Relaxed structures from a DFT study of the gas-phase oxidative addition MoCl4 + H2O → MoH(OH)Cl4

They can include metastable forms and fragments. Learned potentials proposed many of the starting structures.

A free molecule (4 Cl, 2 H, 1 Mo and 1 O atoms, singlet), relaxed in ωB97X-D3(BJ):
8
pbc="F F F"
Mo -0.222 -0.272 -0.096
Cl -1.305 -2.209 0.358
Cl 1.043 1.781 -0.318
Cl -2.172 0.828 -0.105
Cl 1.111 -1.346 -1.54
H -0.223 0.621 -1.448
O 0.6 -0.097 1.525
H 1.167 0.695 1.623

The reactants' complex (4 Cl, 2 H, 1 Mo and 1 O atoms, triplet), relaxed in ωB97X-D3(BJ):
8
pbc="F F F"
Mo 0.148 -0.39 -0.664
Cl 2.256 0.33 -0.767
Cl -0.329 -2.039 0.8
Cl 0.15 -1.646 -2.537
Cl -1.481 1.047 -1.27
O 0.062 0.863 1.253
H -0.633 1.535 1.177
H -0.173 0.3 2.007
